Relaxed structures from a DFT study of a Si dangling bond (backed by three Si, a centre of the Pb family) near the interface of Si2N2O on Si(001)

They can include metastable forms and reference structures, such as a clean host or a free molecule. Learned potentials proposed many of the starting structures, and made any amorphous part.

A reaction's end (H9N50O25Si161, net moment 1 μB), relaxed in r2SCAN:
245
Lattice="11.5491 0 0 0 11.5491 0 -0.0578 0.2343 28.0609" pbc="T T T"
O 7.358 7.481 0.102
N 11.325 0.232 0.169
N 3.5 3.333 0.36
Si 9.491 3.913 0.719
Si 6.538 11.485 0.675
Si 1.38 0.333 0.893
Si 5.099 3.699 0.923
Si 5.894 7.631 0.866
Si 1.364 7.767 0.909
Si 9.699 0.098 0.984
Si 10.476 7.807 0.992
Si 2.073 4.023 1.14
Si 1.897 9.808 2.039
Si 5.814 1.81 2.107
Si 9.621 5.87 2.08
Si 5.962 9.644 2.099
Si 9.523 2.062 2.248
Si 5.585 5.71 2.187
Si 9.755 9.674 2.251
Si 1.67 2.086 2.412
Si 1.921 5.98 2.366
Si 7.643 5.813 3.448
Si 3.897 9.756 3.378
Si 3.806 1.916 3.485
Si 7.623 1.989 3.592
Si 11.472 5.774 3.598
Si 7.785 9.617 3.571
Si 0.091 9.747 3.615
Si 11.357 2.041 3.74
Si 3.825 5.928 3.69
Si 3.827 0.043 4.886
Si 3.832 3.88 4.869
Si 7.669 3.936 4.898
Si 7.68 7.703 4.914
Si 11.531 7.764 4.916
Si 3.865 7.895 4.915
Si 7.696 11.58 4.912
Si 11.509 0.075 5.01
Si 11.473 3.945 5.047
Si 1.922 0.071 6.293
Si 5.755 0.058 6.259
Si 1.925 3.892 6.269
Si 5.74 3.935 6.252
Si 9.54 3.934 6.337
Si 9.602 7.747 6.298
Si 1.921 7.784 6.271
Si 5.766 7.801 6.302
Si 9.577 11.594 6.334
Si 5.758 2.007 7.612
Si 1.935 5.824 7.61
Si 5.732 5.84 7.64
Si 1.919 1.995 7.651
Si 9.579 1.993 7.666
Si 9.585 5.838 7.69
Si 1.893 9.698 7.654
Si 5.759 9.72 7.669
Si 9.575 9.675 7.684
Si 3.842 2.02 8.995
Si 7.656 2.004 9.015
Si 11.527 1.998 8.997
Si 0.009 5.797 8.983
Si 3.817 5.815 9.014
Si 7.649 5.831 9.028
Si 3.82 9.713 9.021
Si 11.526 9.688 9.022
Si 7.659 9.718 9.057
Si 0.001 7.718 10.324
Si 3.811 7.752 10.331
Si -0.021 0.091 10.365
Si 3.83 0.124 10.369
Si 7.66 0.116 10.409
Si -0.008 3.896 10.4
Si 3.812 3.902 10.417
Si 7.662 3.9 10.414
Si 7.649 7.76 10.361
Si 9.618 7.718 11.648
Si 9.613 0.102 11.732
Si 1.906 0.161 11.729
Si 5.714 7.729 11.691
Si 1.906 7.752 11.705
Si 5.725 0.127 11.771
Si 1.89 3.895 11.82
Si 5.731 3.882 11.786
Si 9.611 3.89 11.768
Si 9.626 9.65 12.951
Si 1.898 9.738 12.96
Si 5.693 9.672 12.978
Si 5.74 5.826 13.094
Si 9.58 5.848 13.078
Si 1.908 5.862 13.13
Si 5.718 2.012 13.25
Si 9.657 1.978 13.184
Si 1.882 1.996 13.268
Si 7.663 9.531 14.199
Si 3.775 9.699 14.332
Si -0.005 9.814 14.294
Si 11.486 5.956 14.437
Si 7.729 1.939 14.524
Si 3.856 5.812 14.495
Si 7.66 5.783 14.456
Si 3.789 1.991 14.704
Si 11.512 2.03 14.707
Si 7.653 11.361 15.576
Si 7.593 7.743 15.735
Si 3.78 7.808 15.716
Si -0.021 7.982 15.679
Si 7.794 3.899 15.885
Si -0.015 4.15 15.928
Si 3.808 11.445 15.899
Si 11.44 11.486 15.956
Si 3.814 4.02 16.065
Si 9.552 8.212 16.911
Si 5.85 10.695 16.895
Si 1.863 7.877 17.084
Si 5.648 8.181 17.066
Si 5.886 3.677 17.225
Si 9.346 11.111 17.157
Si 9.661 4.448 17.307
Si 1.839 4.665 17.339
Si 1.853 11.109 17.255
O 9.203 0.999 17.984
N 1.707 6.322 18.033
N 1.924 9.452 17.982
N 9.095 9.586 18.05
H 11.292 2.411 18.146
H 11.383 1.676 18.24
N 6.078 2.202 18.265
O 5.319 7.275 18.438
Si 9.767 6.573 18.477
N 1.996 0.672 18.591
O 1.673 3.572 18.555
N 6.312 4.704 18.618
Si 6.156 0.5 18.726
N 8.262 7.153 19.103
Si 1.771 2.213 19.422
Si 5.507 5.983 19.428
Si 8.838 1.455 19.484
Si 6.655 3.275 19.496
Si 8.304 8.848 19.482
N 11.025 7.044 19.644
N 4.871 11.194 19.601
Si 3.341 0.337 19.723
Si 1.124 6.559 19.686
Si 1.667 9.457 19.686
N 7.485 0.49 19.888
N 8.267 3.03 19.941
H 7.917 6.677 19.932
O 6.825 9.386 19.939
N 3.401 2.032 20.012
N 4.12 5.139 20.01
O 0.085 9.655 20.02
N 2.112 7.914 20.344
O 10.122 1.16 20.431
N 2.523 10.631 20.61
Si 4.136 3.41 20.681
Si 10.854 8.405 20.721
O 5.738 3.137 20.849
N 1.34 5.322 20.794
O 6.28 6.478 20.835
Si 5.52 10.007 20.754
N 0.818 2.49 20.925
N 9.236 8.795 20.944
Si 3.003 5.474 21.248
N 4.732 8.588 21.439
Si 7.487 0.344 21.599
Si 10.856 2.061 21.573
Si 8.449 3.275 21.668
O 10.061 3.494 21.77
Si 1.343 3.902 21.784
Si 3.08 8.13 21.814
N 3.06 3.881 21.881
N 6.025 11.134 21.997
H 7.718 4.456 22.103
Si 5.914 7.452 22.112
O -0.017 8.201 22.187
Si 2.42 10.778 22.283
N 8.711 10.985 22.337
N 8.042 1.784 22.481
N 3.054 6.583 22.524
Si 8.688 9.301 22.483
N 7.172 8.481 22.749
O 3.608 11.728 22.732
O 1.07 11.421 22.843
N 2.594 9.26 22.993
Si 5.129 0.323 23.225
N 10.755 1.426 23.203
Si 9.14 0.726 23.404
N 5.167 2.036 23.382
H 6.048 2.532 23.421
N 0.804 4.259 23.435
N 5.382 6.387 23.469
H 6.788 8.823 23.631
Si 11.101 8.079 23.747
Si 0.811 1.086 23.887
O 7.945 6.062 23.865
N 10.532 6.502 23.933
N 9.737 9.133 23.915
N 2.199 2.124 23.96
Si 3.775 5.975 23.996
Si 3.873 2.607 24.302
N 3.494 4.315 24.446
Si 11.316 5.103 24.42
Si 6.526 5.967 24.615
Si 2.195 9.364 24.648
Si 1.887 3.677 24.67
Si 9.209 5.947 24.821
N 0.878 8.222 24.85
N 5.404 11.354 24.821
N 8.521 11.575 24.901
N 9.87 4.355 25.013
H 1.784 10.702 24.953
H 5.216 10.407 25.126
O 6.546 4.465 25.225
Si 9.204 10.041 25.279
O 0.558 0.719 25.45
N 3.209 6.788 25.413
O 3.455 9.301 25.744
O 6.434 7.109 25.78
N 0.668 5.535 25.872
Si 1.511 6.986 25.877
N 4.123 2.075 25.971
Si 5.411 0.971 26.076
N 6.856 1.953 26.147
O 8.073 9.195 26.104
O 8.919 6.691 26.239
N 9.788 1.744 26.326
N 1.627 3.241 26.337
O 10.408 10.495 26.286
Si 8.253 0.983 26.368
Si 9.757 3.439 26.444
Si 10.973 0.483 26.544
Si 6.87 3.622 26.6
Si 7.701 7.709 26.604
Si 3.55 7.947 26.654
Si 2.938 2.434 27.146
Si 0.793 4.423 27.257
N 8.364 3.887 27.364
N 1.988 7.673 27.395
O 5.44 11.654 27.465
O 5.777 4.237 27.579
H 10.019 8.187 27.64
N 10.783 3.988 27.695
O 4.716 8.026 27.735
O 2.404 1.013 27.788
N 8.138 0.286 28.003

A reaction's end (H9N50O25Si161, net moment 1 μB), relaxed in r2SCAN:
245
Lattice="11.5491 0 0 0 11.5491 0 -0.0578 0.2343 28.0609" pbc="T T T"
O 7.359 7.474 0.106
N 11.327 0.226 0.173
N 3.504 3.332 0.364
Si 9.492 3.908 0.72
Si 6.539 11.48 0.674
Si 1.382 0.331 0.898
Si 5.104 3.698 0.924
Si 5.894 7.629 0.867
Si 1.365 7.766 0.908
Si 9.7 0.095 0.987
Si 10.477 7.806 0.991
Si 2.077 4.021 1.144
Si 1.897 9.806 2.041
Si 5.814 1.808 2.106
Si 9.62 5.869 2.077
Si 5.961 9.642 2.1
Si 5.584 5.709 2.187
Si 9.522 2.061 2.25
Si 9.755 9.672 2.252
Si 1.67 2.085 2.414
Si 1.92 5.98 2.367
Si 7.642 5.814 3.446
Si 3.896 9.757 3.378
Si 3.806 1.917 3.485
Si 7.622 1.989 3.592
Si 11.469 5.776 3.597
Si 7.784 9.617 3.571
Si 0.09 9.748 3.616
Si 11.355 2.044 3.741
Si 3.824 5.929 3.69
Si 3.824 0.045 4.884
Si 3.829 3.882 4.869
Si 7.666 3.938 4.897
Si 7.677 7.703 4.914
Si 11.527 7.766 4.916
Si 3.862 7.897 4.915
Si 7.693 11.581 4.912
Si 11.505 0.077 5.009
Si 11.469 3.949 5.048
Si 1.918 0.076 6.291
Si 5.751 0.061 6.257
Si 1.922 3.898 6.269
Si 5.737 3.939 6.25
Si 9.535 3.938 6.338
Si 1.917 7.787 6.27
Si 5.763 7.804 6.3
Si 9.598 7.751 6.298
Si 9.573 11.597 6.334
Si 1.913 2 7.649
Si 5.753 2.011 7.609
Si 1.931 5.83 7.61
Si 5.727 5.844 7.638
Si 1.886 9.703 7.649
Si 9.573 1.997 7.666
Si 9.579 5.842 7.691
Si 5.753 9.725 7.666
Si 9.569 9.678 7.684
Si 3.837 2.027 8.991
Si 7.649 2.009 9.014
Si 11.522 2.004 8.996
Si 0.003 5.804 8.983
Si 3.813 5.823 9.013
Si 7.642 5.837 9.029
Si 3.812 9.721 9.013
Si 11.521 9.694 9.02
Si 7.651 9.723 9.055
Si -0.005 7.726 10.323
Si 3.804 7.764 10.326
Si 3.822 0.13 10.362
Si 7.651 0.121 10.408
Si 11.522 0.097 10.363
Si -0.015 3.903 10.399
Si 3.804 3.909 10.413
Si 7.652 3.905 10.413
Si 7.636 7.767 10.361
Si 9.607 7.729 11.642
Si 9.606 0.108 11.728
Si 1.901 0.168 11.725
Si 5.7 7.747 11.694
Si 1.902 7.758 11.702
Si 5.713 0.133 11.766
Si 1.883 3.903 11.817
Si 5.72 3.892 11.785
Si 9.602 3.897 11.764
Si 1.9 9.745 12.954
Si 5.689 9.688 12.99
Si 9.62 9.659 12.951
Si 5.714 5.841 13.087
Si 1.899 5.869 13.128
Si 9.564 5.859 13.067
Si 5.699 2.017 13.241
Si 9.645 1.984 13.177
Si 1.874 2.002 13.264
Si 7.664 9.561 14.212
Si 3.766 9.704 14.342
Si -0.003 9.818 14.283
Si 7.637 5.812 14.436
Si 11.47 5.963 14.424
Si 7.709 1.947 14.506
Si 3.839 5.809 14.505
Si 3.777 1.993 14.706
Si 11.501 2.035 14.698
Si 7.656 11.392 15.599
Si 3.772 7.808 15.722
Si 7.592 7.763 15.734
Si -0.024 7.988 15.67
Si 7.745 3.918 15.836
Si 11.497 4.154 15.906
Si 3.793 11.451 15.911
Si 11.442 11.491 15.941
Si 3.786 4.012 16.081
Si 9.554 8.257 16.901
Si 5.844 10.704 16.897
Si 1.852 7.864 17.086
Si 5.646 8.187 17.064
Si 5.874 3.681 17.224
Si 9.597 4.493 17.224
Si 9.375 11.156 17.167
Si 1.784 4.636 17.334
Si 1.83 11.109 17.265
O 9.333 1.054 18.001
N 1.687 6.298 18.034
N 1.909 9.445 17.982
N 9.101 9.624 18.05
N 6.102 2.207 18.259
Si 9.752 6.603 18.438
O 5.317 7.279 18.436
O 1.541 3.495 18.506
N 1.944 0.66 18.615
N 6.32 4.708 18.612
Si 6.167 0.507 18.724
N 8.253 7.18 19.079
H 10.722 4.036 19.206
Si 1.75 2.2 19.441
Si 5.51 5.985 19.421
Si 8.876 1.478 19.486
Si 6.673 3.282 19.492
Si 8.306 8.871 19.474
N 11.013 7.03 19.637
N 4.872 11.214 19.605
Si 3.33 0.338 19.716
Si 1.115 6.545 19.688
Si 1.662 9.448 19.686
N 7.52 0.494 19.866
H 10.878 4.294 19.886
H 7.913 6.699 19.907
O 6.824 9.4 19.934
N 3.395 2.043 19.983
N 8.279 3.041 19.96
N 4.122 5.135 19.997
O 0.082 9.645 20.027
N 2.109 7.903 20.341
O 10.142 1.181 20.454
N 2.53 10.621 20.607
Si 4.144 3.41 20.667
Si 10.847 8.39 20.717
O 5.742 3.13 20.835
N 1.354 5.307 20.797
O 6.28 6.477 20.831
Si 5.519 10.014 20.751
N 9.232 8.791 20.94
N 0.834 2.476 20.969
Si 3.015 5.472 21.245
N 4.734 8.591 21.435
Si 7.506 0.339 21.584
Si 10.864 2.062 21.616
Si 8.445 3.268 21.692
O 10.054 3.485 21.84
Si 1.37 3.893 21.806
Si 3.082 8.127 21.809
N 3.086 3.879 21.884
N 6.039 11.141 21.985
H 7.703 4.442 22.128
Si 5.916 7.452 22.11
O -0.022 8.18 22.182
Si 2.428 10.775 22.281
N 8.724 10.979 22.334
N 8.044 1.77 22.487
N 3.064 6.581 22.521
Si 8.691 9.295 22.481
N 7.175 8.478 22.749
O 3.621 11.727 22.716
O 1.083 11.421 22.847
N 2.596 9.256 22.989
Si 5.141 0.325 23.217
N 10.76 1.409 23.232
Si 9.141 0.712 23.413
N 5.176 2.037 23.383
H 6.055 2.534 23.422
N 0.82 4.26 23.447
N 5.388 6.386 23.469
H 6.795 8.813 23.636
Si 11.102 8.068 23.745
Si 0.823 1.077 23.903
O 7.951 6.058 23.869
N 10.535 6.492 23.94
N 9.74 9.123 23.914
N 2.208 2.121 23.967
Si 3.781 5.973 23.996
Si 3.882 2.605 24.306
Si 11.322 5.096 24.429
N 3.503 4.313 24.452
Si 6.53 5.961 24.616
Si 2.198 9.356 24.645
Si 1.898 3.674 24.682
Si 9.213 5.936 24.827
N 0.882 8.213 24.846
N 5.405 11.351 24.813
N 8.519 11.56 24.905
N 9.877 4.346 25.018
H 1.783 10.692 24.952
H 5.214 10.404 25.115
O 6.551 4.458 25.224
Si 9.209 10.03 25.281
N 3.212 6.785 25.413
O 0.577 0.712 25.467
O 3.46 9.297 25.738
O 6.438 7.102 25.783
N 0.671 5.532 25.882
Si 1.514 6.982 25.879
N 4.13 2.071 25.975
Si 5.416 0.964 26.073
N 6.861 1.946 26.145
O 8.082 9.183 26.108
O 8.921 6.677 26.246
N 9.792 1.732 26.324
N 1.633 3.237 26.345
O 10.416 10.486 26.282
Si 8.256 0.973 26.369
Si 9.762 3.426 26.448
Si 10.979 0.473 26.548
Si 6.874 3.614 26.599
Si 7.705 7.698 26.608
Si 3.554 7.946 26.653
Si 2.944 2.43 27.152
Si 0.795 4.418 27.265
N 8.368 3.877 27.364
N 1.991 7.674 27.394
O 5.446 11.644 27.46
O 5.782 4.231 27.579
H 10.018 8.187 27.64
N 10.786 3.976 27.7
O 4.72 8.026 27.733
O 2.41 1.01 27.796
N 8.14 0.281 28.005

A reaction's end (H9N50O25Si161, net moment 1 μB), relaxed in r2SCAN:
245
Lattice="11.5491 0 0 0 11.5491 0 -0.0578 0.2343 28.0609" pbc="T T T"
O 7.371 7.467 0.113
N 11.325 0.255 0.177
N 3.499 3.34 0.363
Si 9.493 3.932 0.717
Si 6.537 11.495 0.678
Si 1.382 0.343 0.894
Si 5.098 3.707 0.925
Si 5.906 7.626 0.875
Si 1.371 7.769 0.919
Si 9.701 0.11 0.991
Si 10.483 7.809 0.991
Si 2.073 4.029 1.143
Si 1.897 9.812 2.037
Si 5.812 1.813 2.103
Si 9.62 5.875 2.081
Si 5.966 9.644 2.094
Si 9.524 2.074 2.245
Si 5.586 5.707 2.194
Si 9.756 9.675 2.243
Si 1.671 2.09 2.413
Si 1.92 5.979 2.373
Si 7.644 5.801 3.447
Si 3.898 9.747 3.37
Si 3.806 1.91 3.479
Si 7.624 1.983 3.585
Si 11.468 5.762 3.595
Si 7.787 9.608 3.563
Si 0.089 9.738 3.609
Si 11.355 2.035 3.736
Si 3.825 5.917 3.693
Si 3.829 3.866 4.866
Si 7.667 3.923 4.896
Si 7.678 7.69 4.904
Si 11.524 7.751 4.905
Si 3.861 7.885 4.907
Si 3.824 11.582 4.874
Si 7.696 11.57 4.899
Si 11.502 0.064 5.001
Si 11.469 3.933 5.046
Si 5.738 3.914 6.245
Si 5.753 11.589 6.241
Si 1.921 3.87 6.263
Si 9.535 3.913 6.335
Si 9.597 7.726 6.287
Si 1.913 7.759 6.253
Si 5.764 7.779 6.286
Si 1.916 11.6 6.277
Si 9.571 11.575 6.326
Si 1.912 1.967 7.639
Si 5.753 1.981 7.599
Si 1.929 5.802 7.597
Si 5.727 5.819 7.626
Si 1.879 9.67 7.625
Si 5.757 9.698 7.642
Si 9.571 1.969 7.661
Si 9.578 5.817 7.683
Si 9.565 9.65 7.67
Si 3.836 1.978 8.979
Si 7.645 1.971 9.006
Si 11.521 1.964 8.987
Si 0.003 5.768 8.971
Si 3.811 5.784 8.996
Si 7.639 5.804 9.017
Si 3.811 9.67 8.973
Si 7.647 9.687 9.038
Si 11.519 9.655 9
Si -0.005 7.689 10.307
Si 3.808 7.727 10.301
Si 7.63 7.733 10.347
Si 3.814 11.606 10.326
Si 11.52 11.598 10.347
Si -0.015 3.863 10.385
Si 3.801 3.864 10.39
Si 7.646 3.869 10.399
Si 7.645 11.626 10.395
Si 9.603 7.689 11.62
Si 9.598 3.851 11.745
Si 1.911 7.723 11.674
Si 5.694 7.693 11.681
Si 1.906 11.646 11.698
Si 5.692 11.596 11.733
Si 9.603 11.603 11.71
Si 5.71 3.837 11.766
Si 1.887 3.853 11.797
Si 9.614 9.607 12.942
Si 9.557 5.817 13.039
Si 5.69 9.618 12.995
Si 1.89 9.689 12.958
Si 1.917 5.835 13.086
Si 5.701 5.784 13.073
Si 1.892 1.93 13.218
Si 5.657 1.929 13.181
Si 9.639 1.931 13.15
Si 7.671 9.453 14.218
Si 3.761 9.661 14.343
Si -0.019 9.757 14.29
Si 7.657 1.802 14.412
Si 7.625 5.731 14.406
Si 11.492 5.952 14.351
Si 3.828 5.776 14.505
Si -0.02 1.963 14.637
Si 3.769 1.951 14.694
Si 7.665 11.292 15.585
Si 7.648 3.755 15.696
Si 3.76 7.774 15.731
Si 11.504 7.924 15.684
Si 0.045 4.113 15.752
Si 7.597 7.652 15.756
Si 3.799 11.415 15.907
Si 11.444 11.445 15.931
Si 3.76 3.982 16.089
Si 9.603 4.12 16.88
Si 5.852 10.663 16.896
Si 9.552 8.044 16.979
Si 1.835 7.858 17.098
Si 5.648 8.152 17.057
Si 5.859 3.646 17.208
Si 9.383 11.045 17.159
Si 1.831 11.1 17.261
Si 1.746 4.646 17.35
O 9.307 0.911 18.023
H 9.843 3.221 18.021
N 1.902 9.444 17.991
N 9.122 9.511 18.046
N 1.643 6.309 18.063
N 6.097 2.182 18.244
O 5.331 7.27 18.444
O 1.436 3.5 18.501
N 1.94 0.66 18.609
N 6.315 4.688 18.587
Si 6.178 0.489 18.715
Si 9.802 6.608 18.761
H 9.879 5.14 18.925
N 8.262 7.191 19.246
Si 1.723 2.208 19.427
Si 5.516 5.97 19.415
Si 8.872 1.438 19.483
Si 6.666 3.261 19.474
Si 8.317 8.893 19.523
N 4.876 11.23 19.594
Si 3.341 0.369 19.708
Si 1.133 6.62 19.736
Si 1.696 9.502 19.701
N 11.091 7.225 19.759
N 7.506 0.486 19.885
N 3.379 2.077 19.947
N 8.268 3.012 19.936
N 4.113 5.142 19.984
O 6.826 9.416 19.958
H 7.886 6.759 20.085
O 0.142 9.81 20.081
N 2.14 7.959 20.366
O 10.142 1.175 20.454
N 2.58 10.657 20.629
Si 4.133 3.429 20.653
O 5.729 3.129 20.816
N 1.35 5.339 20.794
O 6.251 6.462 20.844
Si 10.902 8.58 20.791
Si 5.515 10.04 20.759
N 0.823 2.499 20.954
N 9.27 8.918 20.972
Si 3.016 5.488 21.245
N 4.749 8.612 21.444
Si 7.486 0.376 21.605
Si 10.855 2.085 21.599
Si 8.446 3.295 21.651
O 10.057 3.519 21.772
Si 1.355 3.92 21.791
Si 3.103 8.16 21.832
N 3.075 3.893 21.875
N 6.017 11.171 21.994
H 7.71 4.485 22.058
Si 5.916 7.464 22.11
O 0.019 8.36 22.257
Si 2.439 10.808 22.302
N 8.689 11.026 22.383
N 8.037 1.82 22.487
N 3.072 6.601 22.519
Si 8.682 9.344 22.516
O 3.608 0.23 22.757
N 7.187 8.481 22.751
O 1.076 11.442 22.849
N 2.632 9.291 23.018
Si 5.135 0.357 23.233
N 10.751 1.452 23.225
Si 9.126 0.768 23.43
N 5.175 2.07 23.392
H 6.053 2.569 23.439
N 0.813 4.291 23.435
N 5.391 6.409 23.474
H 6.83 8.75 23.67
Si 11.106 8.145 23.793
Si 0.811 1.106 23.897
O 7.955 6.076 23.86
N 10.552 6.552 23.928
N 2.194 2.152 23.967
Si 3.783 5.996 23.999
N 9.714 9.164 23.958
Si 3.871 2.631 24.306
Si 11.331 5.146 24.415
N 3.494 4.34 24.451
Si 6.537 5.986 24.615
Si 1.886 3.705 24.677
Si 2.222 9.402 24.672
Si 9.225 5.988 24.81
N 5.418 11.382 24.824
N 0.887 8.276 24.89
N 8.512 11.615 24.929
N 9.885 4.398 25.008
H 1.833 10.751 24.959
H 5.263 10.429 25.123
O 6.548 4.487 25.228
Si 9.183 10.081 25.313
N 3.216 6.823 25.406
O 0.557 0.732 25.458
O 6.449 7.134 25.776
O 3.469 9.33 25.781
N 0.685 5.563 25.869
Si 1.523 7.017 25.886
N 4.12 2.091 25.973
Si 5.413 0.993 26.082
O 8.053 9.234 26.141
N 6.852 1.984 26.167
O 8.935 6.736 26.225
N 9.79 1.782 26.337
N 1.626 3.261 26.342
O 10.394 10.528 26.311
Si 8.253 1.022 26.39
Si 9.761 3.479 26.438
Si 10.97 0.513 26.554
Si 6.869 3.652 26.606
Si 7.707 7.732 26.613
Si 3.565 7.96 26.666
Si 2.934 2.446 27.147
Si 0.798 4.449 27.26
N 8.367 3.926 27.358
N 2.008 7.673 27.411
O 5.442 11.668 27.465
O 5.775 4.266 27.585
H 10.033 8.182 27.638
N 10.784 4.027 27.692
O 4.736 8.018 27.739
O 2.401 1.023 27.786
N 8.139 0.31 28.014

A reaction's end (H9N50O25Si161, net moment 1 μB), relaxed in r2SCAN:
245
Lattice="11.5491 0 0 0 11.5491 0 -0.0578 0.2343 28.0609" pbc="T T T"
O 7.359 7.474 0.107
N 11.328 0.228 0.169
N 3.503 3.341 0.366
Si 9.495 3.906 0.719
Si 6.54 11.485 0.668
Si 1.382 0.343 0.886
Si 5.103 3.703 0.921
Si 5.893 7.635 0.856
Si 1.381 7.782 0.903
Si 9.705 0.097 0.98
Si 10.491 7.807 0.988
Si 2.078 4.031 1.143
Si 1.908 9.817 2.04
Si 5.818 1.81 2.105
Si 9.634 5.869 2.076
Si 5.968 9.644 2.097
Si 5.593 5.714 2.183
Si 9.767 9.672 2.248
Si 9.531 2.06 2.252
Si 1.68 2.092 2.412
Si 1.935 5.99 2.363
Si 7.654 5.813 3.439
Si 3.908 9.757 3.376
Si 3.815 1.911 3.482
Si 7.63 1.983 3.588
Si 11.486 5.777 3.592
Si 7.795 9.614 3.563
Si 0.103 9.748 3.613
Si 11.369 2.038 3.739
Si 3.837 5.927 3.689
Si 3.843 0.041 4.886
Si 3.845 3.877 4.867
Si 7.681 3.935 4.89
Si 7.695 7.699 4.907
Si -0.002 7.763 4.913
Si 3.879 7.894 4.915
Si 7.709 11.575 4.908
Si 11.525 0.073 5.011
Si 11.492 3.946 5.043
Si 5.757 3.929 6.245
Si 1.94 0.065 6.293
Si 5.771 0.053 6.255
Si 1.941 3.887 6.268
Si 9.555 3.928 6.325
Si 9.617 7.745 6.289
Si 1.937 7.78 6.269
Si 5.784 7.797 6.295
Si 9.591 11.59 6.328
Si 1.938 1.988 7.65
Si 5.778 2.001 7.606
Si 1.954 5.821 7.61
Si 5.752 5.834 7.633
Si 9.598 1.989 7.658
Si 9.605 5.832 7.677
Si 1.915 9.691 7.653
Si 5.78 9.715 7.663
Si 9.595 9.67 7.676
Si -0.004 1.992 8.99
Si 3.866 2.013 8.99
Si 7.677 1.997 9.006
Si 0.024 5.788 8.975
Si 3.841 5.807 9.009
Si 7.672 5.817 9.015
Si -0.005 9.682 9.014
Si 3.847 9.704 9.016
Si 7.681 9.711 9.047
Si 0.021 7.712 10.311
Si 3.844 7.744 10.328
Si 7.679 7.748 10.341
Si 3.856 0.113 10.36
Si 7.686 0.108 10.399
Si 0.013 3.888 10.391
Si 3.836 3.893 10.412
Si 7.686 3.89 10.405
Si 0 11.633 10.356
Si 9.637 7.708 11.637
Si 1.931 0.153 11.713
Si 1.929 7.741 11.683
Si 5.758 7.703 11.683
Si 9.636 11.646 11.727
Si 5.755 0.117 11.761
Si 1.912 3.885 11.807
Si 5.76 3.867 11.78
Si 9.634 3.877 11.761
Si 9.647 9.641 12.939
Si 1.919 9.726 12.934
Si 5.744 9.653 12.953
Si 5.783 5.803 13.095
Si 9.603 5.838 13.061
Si 1.938 5.855 13.107
Si 5.747 1.995 13.242
Si 9.682 1.971 13.182
Si 1.907 1.983 13.251
Si 7.699 9.531 14.213
Si 3.814 9.653 14.279
Si 0.019 9.818 14.277
Si 11.518 5.955 14.405
Si 7.755 1.932 14.531
Si 3.884 5.785 14.476
Si 7.703 5.761 14.466
Si -0.003 2.027 14.704
Si 3.812 1.973 14.689
Si -0.013 7.979 15.65
Si 7.687 11.363 15.597
Si 7.614 7.732 15.733
Si 3.8 7.781 15.687
Si 3.858 11.393 15.822
Si 7.839 3.882 15.909
Si 0.039 4.163 15.889
Si 11.469 11.482 15.94
Si 3.838 3.999 16.048
Si 9.573 8.219 16.906
Si 5.865 10.673 16.895
Si 1.873 7.841 17.062
Si 5.659 8.158 17.056
Si 5.905 3.654 17.222
Si 1.912 11.027 17.181
Si 9.392 11.126 17.195
Si 9.751 4.415 17.334
Si 1.869 4.665 17.349
N 1.932 9.397 17.941
O 9.276 1.001 18.032
N 1.715 6.324 18.017
N 9.109 9.585 18.043
N 6.084 2.175 18.242
H 10.052 3.357 18.316
N 2.155 0.607 18.411
O 5.321 7.254 18.417
Si 9.781 6.58 18.467
O 1.742 3.626 18.565
N 6.284 4.678 18.619
Si 6.161 0.484 18.735
H 0.146 1.869 18.734
N 8.266 7.153 19.078
Si 1.498 2.144 19.285
Si 5.473 5.96 19.422
Si 8.842 1.472 19.519
Si 6.593 3.245 19.513
Si 8.302 8.845 19.48
N 11.033 7.046 19.631
N 4.872 11.207 19.604
Si 3.322 0.362 19.657
Si 1.134 6.56 19.687
Si 1.669 9.461 19.655
N 7.496 0.473 19.886
H 7.893 6.663 19.887
O 6.818 9.379 19.922
N 3.222 2.021 19.996
N 8.192 3.02 19.993
N 4.077 5.141 19.983
O 0.082 9.65 19.978
N 2.113 7.924 20.329
O 10.069 1.203 20.529
Si 4.011 3.365 20.622
N 2.495 10.66 20.566
Si 10.858 8.409 20.705
Si 5.513 10.012 20.745
O 5.615 3.068 20.804
N 1.331 5.349 20.817
O 6.262 6.467 20.818
N 9.238 8.796 20.935
N 0.765 2.529 21.028
Si 3 5.477 21.255
N 4.729 8.59 21.427
Si 7.482 0.329 21.605
Si 10.811 2.135 21.646
Si 8.361 3.264 21.715
Si 1.332 3.915 21.802
Si 3.075 8.139 21.8
O 9.956 3.537 21.861
N 3.052 3.895 21.895
N 6.021 11.118 21.999
H 7.559 4.402 22.145
Si 5.907 7.446 22.097
O -0.024 8.209 22.177
Si 2.397 10.806 22.242
N 8.708 10.977 22.35
N 7.994 1.76 22.518
N 3.061 6.598 22.523
Si 8.688 9.294 22.479
N 7.172 8.471 22.732
O 3.599 11.73 22.716
O 1.053 11.44 22.834
N 2.574 9.283 22.956
Si 5.117 0.316 23.216
N 10.721 1.446 23.258
Si 9.12 0.72 23.421
N 5.171 2.025 23.392
H 6.05 2.523 23.392
N 0.822 4.302 23.473
N 5.384 6.388 23.466
H 6.772 8.835 23.599
Si 11.104 8.083 23.741
Si 0.798 1.1 23.885
O 7.95 6.063 23.867
N 10.535 6.51 23.948
N 9.734 9.128 23.917
N 2.2 2.125 23.975
Si 3.775 5.977 23.991
Si 3.878 2.61 24.293
N 3.509 4.317 24.452
Si 11.326 5.124 24.457
Si 6.528 5.966 24.61
Si 2.203 9.38 24.616
Si 1.902 3.678 24.666
Si 9.211 5.947 24.826
N 0.89 8.235 24.836
N 5.39 11.351 24.818
H 1.801 10.715 24.944
N 8.509 11.56 24.918
N 9.879 4.363 25.034
H 5.195 10.407 25.127
O 6.557 4.466 25.229
Si 9.204 10.032 25.283
N 3.205 6.78 25.42
O 0.569 0.721 25.456
O 3.476 9.297 25.702
O 6.431 7.106 25.782
N 0.631 5.587 25.931
Si 1.509 7.01 25.883
N 4.128 2.084 25.974
Si 5.409 0.972 26.066
O 8.079 9.188 26.119
N 6.858 1.95 26.155
O 8.914 6.682 26.25
N 9.787 1.736 26.336
N 1.635 3.274 26.341
O 10.412 10.489 26.288
Si 8.252 0.976 26.37
Si 10.976 0.478 26.537
Si 9.763 3.432 26.451
Si 6.875 3.62 26.599
Si 7.698 7.701 26.604
Si 3.561 7.958 26.634
Si 2.941 2.451 27.138
Si 0.789 4.442 27.267
N 8.369 3.879 27.373
N 2.001 7.714 27.39
O 5.443 11.654 27.461
O 5.786 4.238 27.583
H 10.029 8.181 27.638
N 10.791 3.965 27.711
O 4.721 8.043 27.726
O 2.403 1.031 27.788
N 8.14 0.282 28.013
